Relaxed structures from a DFT study of SiH2I adsorbed on Co/Si-terminated CoSi(100)

They can include metastable forms and reference structures, such as a clean host or a free molecule. Learned potentials proposed many of the starting structures, and made any amorphous part.

A slab (Co48H2ISi49), relaxed in rev-vdW-DF2 with the first 48 atoms held:
100
Lattice="12.4992 0 0 -3.1248 9.3744 0 0 0 25" pbc="T T F"
Co 0 2.219 6
Co 6.25 2.219 6
Co 3.125 5.344 6
Co 9.374 5.344 6
Co 0 8.469 6
Co 6.25 8.469 6
Si 0.983 0 6.055
Si 7.232 0 6.055
Si 4.107 3.125 6.055
Si 10.357 3.125 6.055
Si 0.983 6.25 6.055
Si 7.232 6.25 6.055
Si 4.687 0.58 6.874
Si 10.937 0.58 6.874
Co 2.468 1.562 6.929
Co 8.718 1.562 6.929
Si 1.562 3.704 6.874
Si 7.812 3.704 6.874
Co -0.657 4.687 6.929
Co 5.593 4.687 6.929
Si -1.562 6.829 6.874
Si 4.687 6.829 6.874
Co 2.468 7.812 6.929
Co 8.718 7.812 6.929
Co 4.687 2.468 8.21
Co 10.937 2.468 8.21
Co 1.562 5.593 8.21
Co 7.812 5.593 8.21
Co -1.562 8.718 8.21
Co 4.687 8.718 8.21
Si 0.58 1.562 8.264
Si 6.829 1.562 8.264
Si 3.704 4.687 8.264
Si 9.954 4.687 8.264
Si 0.58 7.812 8.264
Si 6.829 7.812 8.264
Co 5.344 0 9.139
Co 11.594 0 9.139
Si 3.125 0.983 9.084
Si 9.374 0.983 9.084
Co 2.219 3.125 9.139
Co 8.469 3.125 9.139
Si 0 4.107 9.084
Si 6.25 4.107 9.084
Co -0.906 6.25 9.139
Co 5.344 6.25 9.139
Si 3.125 7.232 9.084
Si 9.374 7.232 9.084
Co 0.007 2.216 10.423
Co 6.256 2.212 10.432
Co 9.385 5.334 10.425
Co 3.134 5.351 10.431
Co 0.017 8.469 10.429
Co 6.266 8.466 10.421
Si 7.239 0.002 10.49
Si 4.109 3.128 10.49
Si 10.359 3.119 10.496
Si 7.232 6.246 10.492
Si 0.985 6.256 10.492
Si -2.145 9.373 10.487
Si 4.714 0.578 11.303
Si 10.948 0.567 11.305
Co 8.748 1.533 11.307
Co 2.467 1.567 11.306
Si 1.571 3.693 11.314
Si 7.818 3.689 11.303
Co -0.637 4.653 11.311
Co 5.606 4.655 11.319
Si -1.557 6.803 11.302
Si 4.703 6.834 11.296
Co 2.479 7.813 11.345
Co 8.733 7.781 11.31
Co 11 2.488 12.626
Co 1.587 5.596 12.612
Co 7.857 5.611 12.605
Co -1.538 8.706 12.598
Co 4.741 8.739 12.61
Co 4.768 2.48 12.664
Si 6.884 1.515 12.837
Si 3.707 4.738 12.767
Si 9.977 4.666 12.837
Si 0.612 7.745 12.841
Si 0.614 1.546 12.871
Si 6.863 7.794 12.856
Si 3.151 0.833 13.335
Co 8.466 3.063 13.404
Co -0.916 6.175 13.423
Co 5.324 6.209 13.401
Co 8.466 9.319 13.403
Si 9.476 0.943 13.478
Co 2.306 3.02 13.529
Si 0.095 4.057 13.475
Si 6.367 4.071 13.479
Si 3.219 7.211 13.495
Si 9.458 7.175 13.475
Co 2.174 9.311 13.503
Si 4.118 2.921 14.818
H 2.349 3.139 15.092
H 4.542 3.898 15.87
I 5.029 0.704 16.012

A slab (Co48H2ISi49), relaxed in rev-vdW-DF2 with the first 48 atoms held:
100
Lattice="12.4992 0 0 -3.1248 9.3744 0 0 0 25" pbc="T T F"
Co 0 2.219 6
Co 6.25 2.219 6
Co 3.125 5.344 6
Co 9.374 5.344 6
Co 0 8.469 6
Co 6.25 8.469 6
Si 0.983 0 6.055
Si 7.232 0 6.055
Si 4.107 3.125 6.055
Si 10.357 3.125 6.055
Si 0.983 6.25 6.055
Si 7.232 6.25 6.055
Si 4.687 0.58 6.874
Si 10.937 0.58 6.874
Co 2.468 1.562 6.929
Co 8.718 1.562 6.929
Si 1.562 3.704 6.874
Si 7.812 3.704 6.874
Co -0.657 4.687 6.929
Co 5.593 4.687 6.929
Si -1.562 6.829 6.874
Si 4.687 6.829 6.874
Co 2.468 7.812 6.929
Co 8.718 7.812 6.929
Co 4.687 2.468 8.21
Co 10.937 2.468 8.21
Co 1.562 5.593 8.21
Co 7.812 5.593 8.21
Co -1.562 8.718 8.21
Co 4.687 8.718 8.21
Si 0.58 1.562 8.264
Si 6.829 1.562 8.264
Si 3.704 4.687 8.264
Si 9.954 4.687 8.264
Si 0.58 7.812 8.264
Si 6.829 7.812 8.264
Co 5.344 0 9.139
Co 11.594 0 9.139
Si 3.125 0.983 9.084
Si 9.374 0.983 9.084
Co 2.219 3.125 9.139
Co 8.469 3.125 9.139
Si 0 4.107 9.084
Si 6.25 4.107 9.084
Co -0.906 6.25 9.139
Co 5.344 6.25 9.139
Si 3.125 7.232 9.084
Si 9.374 7.232 9.084
Co 0.011 2.213 10.424
Co 6.252 2.216 10.442
Co 3.131 5.336 10.414
Co 9.389 5.337 10.421
Co 0.016 8.483 10.429
Co 6.262 8.463 10.426
Si 0.981 0.007 10.497
Si 4.111 3.114 10.501
Si 10.363 3.116 10.496
Si 0.98 6.256 10.477
Si 7.233 6.251 10.487
Si 4.111 9.371 10.494
Si 4.701 0.587 11.315
Si 10.948 0.561 11.306
Co 8.747 1.525 11.311
Si 1.563 3.691 11.311
Si 7.839 3.688 11.287
Co -0.636 4.657 11.306
Co 5.612 4.664 11.328
Si -1.56 6.809 11.301
Si 4.706 6.827 11.311
Co 2.476 7.799 11.29
Co 8.726 7.781 11.313
Co 2.485 1.562 11.355
Co 11.003 2.486 12.62
Co 1.587 5.621 12.595
Co 7.869 5.607 12.595
Co -1.538 8.71 12.598
Co 4.725 8.729 12.619
Co 4.778 2.515 12.725
Si 3.684 4.729 12.692
Si 9.992 4.673 12.844
Si 0.615 7.777 12.849
Si 0.618 1.545 12.88
Si 6.897 1.519 12.859
Si 6.842 7.761 12.888
Si 3.169 0.832 13.445
Co 8.494 3.062 13.388
Si 6.412 4.044 13.447
Co -0.91 6.185 13.415
Si 3.177 7.221 13.445
Co 2.193 9.343 13.425
Co 8.459 9.312 13.404
Si 9.483 0.93 13.472
Co 2.272 3.075 13.521
Si 0.096 4.074 13.471
Co 5.301 6.143 13.471
Si 9.459 7.179 13.475
Si 4.052 2.854 14.86
H 2.379 3.284 15.092
I 4.997 5.233 15.917
H 4.347 2.044 16.079

A slab (Co48H2ISi49), relaxed in rev-vdW-DF2 with the first 48 atoms held:
100
Lattice="12.4992 0 0 -3.1248 9.3744 0 0 0 25" pbc="T T F"
Co 0 2.219 6
Co 6.25 2.219 6
Co 3.125 5.344 6
Co 9.374 5.344 6
Co 0 8.469 6
Co 6.25 8.469 6
Si 0.983 0 6.055
Si 7.232 0 6.055
Si 4.107 3.125 6.055
Si 10.357 3.125 6.055
Si 0.983 6.25 6.055
Si 7.232 6.25 6.055
Si 4.687 0.58 6.874
Si 10.937 0.58 6.874
Co 2.468 1.562 6.929
Co 8.718 1.562 6.929
Si 1.562 3.704 6.874
Si 7.812 3.704 6.874
Co -0.657 4.687 6.929
Co 5.593 4.687 6.929
Si -1.562 6.829 6.874
Si 4.687 6.829 6.874
Co 2.468 7.812 6.929
Co 8.718 7.812 6.929
Co 4.687 2.468 8.21
Co 10.937 2.468 8.21
Co 1.562 5.593 8.21
Co 7.812 5.593 8.21
Co -1.562 8.718 8.21
Co 4.687 8.718 8.21
Si 0.58 1.562 8.264
Si 6.829 1.562 8.264
Si 3.704 4.687 8.264
Si 9.954 4.687 8.264
Si 0.58 7.812 8.264
Si 6.829 7.812 8.264
Co 5.344 0 9.139
Co 11.594 0 9.139
Si 3.125 0.983 9.084
Si 9.374 0.983 9.084
Co 2.219 3.125 9.139
Co 8.469 3.125 9.139
Si 0 4.107 9.084
Si 6.25 4.107 9.084
Co -0.906 6.25 9.139
Co 5.344 6.25 9.139
Si 3.125 7.232 9.084
Si 9.374 7.232 9.084
Co 0.012 2.214 10.429
Co 6.258 2.214 10.435
Co 9.384 5.339 10.423
Co 3.134 5.352 10.442
Co 0.012 8.468 10.425
Co 6.261 8.457 10.421
Si 4.11 3.139 10.485
Si 10.362 3.126 10.488
Si 7.229 6.248 10.491
Si 0.986 6.257 10.506
Si -2.145 9.371 10.483
Si 4.115 9.366 10.484
Si 4.703 0.591 11.274
Si 10.943 0.566 11.302
Co 8.758 1.533 11.291
Co 2.486 1.567 11.297
Si 1.576 3.7 11.33
Si 7.818 3.7 11.3
Co -0.636 4.657 11.308
Co 5.604 4.652 11.328
Si -1.557 6.804 11.302
Si 4.691 6.817 11.309
Co 8.73 7.784 11.312
Co 2.461 7.835 11.365
Co 10.981 2.494 12.613
Co 1.602 5.617 12.637
Co 7.855 5.617 12.604
Co -1.546 8.708 12.596
Co 4.727 8.725 12.609
Co 4.757 2.451 12.681
Si 0.58 1.542 12.814
Si 6.924 1.51 12.757
Si 3.717 4.66 12.843
Si 9.978 4.672 12.844
Si 6.849 7.791 12.844
Si 0.613 7.765 12.879
Si 3.112 0.846 13.34
Co 8.456 3.07 13.397
Co -0.917 6.185 13.415
Co 5.314 6.204 13.421
Co 8.453 9.317 13.407
Si 9.471 0.948 13.477
Co 2.224 2.99 13.497
Si 0.092 4.067 13.468
Si 6.352 4.102 13.491
Si 3.206 7.203 13.505
Si 9.457 7.176 13.477
Co 2.196 9.369 13.545
Si 5.188 1.811 14.843
H 5.364 0.045 15.118
H 6.173 2.242 15.883
I 2.962 2.62 16.031

A slab (Co48H2ISi49), relaxed in rev-vdW-DF2 with the first 48 atoms held:
100
Lattice="12.4992 0 0 -3.1248 9.3744 0 0 0 25" pbc="T T F"
Co 0 2.219 6
Co 6.25 2.219 6
Co 3.125 5.344 6
Co 9.374 5.344 6
Co 0 8.469 6
Co 6.25 8.469 6
Si 0.983 0 6.055
Si 7.232 0 6.055
Si 4.107 3.125 6.055
Si 10.357 3.125 6.055
Si 0.983 6.25 6.055
Si 7.232 6.25 6.055
Si 4.687 0.58 6.874
Si 10.937 0.58 6.874
Co 2.468 1.562 6.929
Co 8.718 1.562 6.929
Si 1.562 3.704 6.874
Si 7.812 3.704 6.874
Co -0.657 4.687 6.929
Co 5.593 4.687 6.929
Si -1.562 6.829 6.874
Si 4.687 6.829 6.874
Co 2.468 7.812 6.929
Co 8.718 7.812 6.929
Co 4.687 2.468 8.21
Co 10.937 2.468 8.21
Co 1.562 5.593 8.21
Co 7.812 5.593 8.21
Co -1.562 8.718 8.21
Co 4.687 8.718 8.21
Si 0.58 1.562 8.264
Si 6.829 1.562 8.264
Si 3.704 4.687 8.264
Si 9.954 4.687 8.264
Si 0.58 7.812 8.264
Si 6.829 7.812 8.264
Co 5.344 0 9.139
Co 11.594 0 9.139
Si 3.125 0.983 9.084
Si 9.374 0.983 9.084
Co 2.219 3.125 9.139
Co 8.469 3.125 9.139
Si 0 4.107 9.084
Si 6.25 4.107 9.084
Co -0.906 6.25 9.139
Co 5.344 6.25 9.139
Si 3.125 7.232 9.084
Si 9.374 7.232 9.084
Co 0.011 2.218 10.421
Co 6.267 2.216 10.416
Co 3.121 5.332 10.431
Co 9.393 5.341 10.432
Co 0.006 8.478 10.438
Co 6.26 8.46 10.421
Si 0.982 0.009 10.508
Si 4.116 3.115 10.475
Si 10.36 3.124 10.491
Si 0.978 6.251 10.499
Si 7.24 6.254 10.485
Si 4.109 9.37 10.483
Si 4.692 0.57 11.302
Si 10.94 0.55 11.303
Co 8.735 1.525 11.309
Si 1.557 3.716 11.304
Si 7.834 3.687 11.296
Co -0.62 4.673 11.316
Co 5.636 4.671 11.3
Si -1.559 6.828 11.313
Si 4.703 6.816 11.314
Co 2.466 7.783 11.304
Co 8.732 7.78 11.316
Co 2.46 1.583 11.359
Co 4.744 2.475 12.59
Co 10.967 2.462 12.597
Co 7.852 5.608 12.605
Co -1.524 8.747 12.633
Co 4.727 8.728 12.595
Si 3.774 4.617 12.685
Co 1.641 5.603 12.745
Si 6.87 1.536 12.848
Si 9.97 4.681 12.843
Si 0.608 1.535 12.877
Si 0.599 7.819 12.861
Si 6.834 7.757 12.884
Co 8.477 3.059 13.393
Co -0.919 6.199 13.425
Si 3.196 7.249 13.437
Co 2.207 9.34 13.415
Co 8.45 9.308 13.407
Si 9.464 0.917 13.473
Si 3.222 0.956 13.496
Co 2.237 3.092 13.531
Si -0.038 4.019 13.452
Si 6.373 4.028 13.458
Co 5.315 6.103 13.485
Si 9.461 7.192 13.479
Si 1.984 4.868 14.882
H 2.43 3.207 15.103
I 4.414 5.823 15.911
H 1.177 5.082 16.121

A slab (Co48H2ISi49), relaxed in rev-vdW-DF2 with the first 48 atoms held:
100
Lattice="12.4992 0 0 -3.1248 9.3744 0 0 0 25" pbc="T T F"
Co 0 2.219 6
Co 6.25 2.219 6
Co 3.125 5.344 6
Co 9.374 5.344 6
Co 0 8.469 6
Co 6.25 8.469 6
Si 0.983 0 6.055
Si 7.232 0 6.055
Si 4.107 3.125 6.055
Si 10.357 3.125 6.055
Si 0.983 6.25 6.055
Si 7.232 6.25 6.055
Si 4.687 0.58 6.874
Si 10.937 0.58 6.874
Co 2.468 1.562 6.929
Co 8.718 1.562 6.929
Si 1.562 3.704 6.874
Si 7.812 3.704 6.874
Co -0.657 4.687 6.929
Co 5.593 4.687 6.929
Si -1.562 6.829 6.874
Si 4.687 6.829 6.874
Co 2.468 7.812 6.929
Co 8.718 7.812 6.929
Co 4.687 2.468 8.21
Co 10.937 2.468 8.21
Co 1.562 5.593 8.21
Co 7.812 5.593 8.21
Co -1.562 8.718 8.21
Co 4.687 8.718 8.21
Si 0.58 1.562 8.264
Si 6.829 1.562 8.264
Si 3.704 4.687 8.264
Si 9.954 4.687 8.264
Si 0.58 7.812 8.264
Si 6.829 7.812 8.264
Co 5.344 0 9.139
Co 11.594 0 9.139
Si 3.125 0.983 9.084
Si 9.374 0.983 9.084
Co 2.219 3.125 9.139
Co 8.469 3.125 9.139
Si 0 4.107 9.084
Si 6.25 4.107 9.084
Co -0.906 6.25 9.139
Co 5.344 6.25 9.139
Si 3.125 7.232 9.084
Si 9.374 7.232 9.084
Co 0.011 2.216 10.414
Co 6.259 2.211 10.423
Co 3.141 5.337 10.424
Co 9.379 5.351 10.426
Co 0.03 8.484 10.419
Co 6.267 8.47 10.424
Si 0.993 0.006 10.482
Si 4.103 3.119 10.511
Si 10.353 3.126 10.476
Si 0.99 6.249 10.479
Si 7.23 6.255 10.506
Si 4.113 9.369 10.495
Si 4.715 0.564 11.303
Si 10.947 0.57 11.322
Co 8.731 1.536 11.312
Si 1.574 3.7 11.309
Si 7.809 3.691 11.306
Co -0.654 4.673 11.286
Co 5.604 4.652 11.316
Si -1.557 6.814 11.291
Si 4.706 6.812 11.303
Co 2.497 7.774 11.309
Co 8.719 7.814 11.344
Co 2.482 1.552 11.386
Co 4.708 2.451 12.626
Co 10.967 2.507 12.584
Co 1.594 5.607 12.59
Co 7.85 5.605 12.621
Co -1.498 8.696 12.558
Co 4.761 8.731 12.613
Si 0.581 1.548 12.744
Si 9.971 4.672 12.838
Si 0.617 7.769 12.834
Si 6.853 1.542 12.853
Si 3.719 4.647 12.89
Si 6.886 7.798 12.907
Co 8.457 3.065 13.418
Si 0.04 4.087 13.434
Co -0.92 6.194 13.412
Co 5.342 6.188 13.4
Co 2.265 9.276 13.391
Si 3.267 0.811 13.541
Si 9.479 0.955 13.462
Co 2.143 3.086 13.546
Si 6.327 4.052 13.474
Si 3.243 7.159 13.457
Si 9.474 7.191 13.473
Co 8.513 9.326 13.516
H 2.279 3.479 15.048
Si 2.158 1.747 15.348
I -0.083 0.524 15.961
H 2.732 1.879 16.723
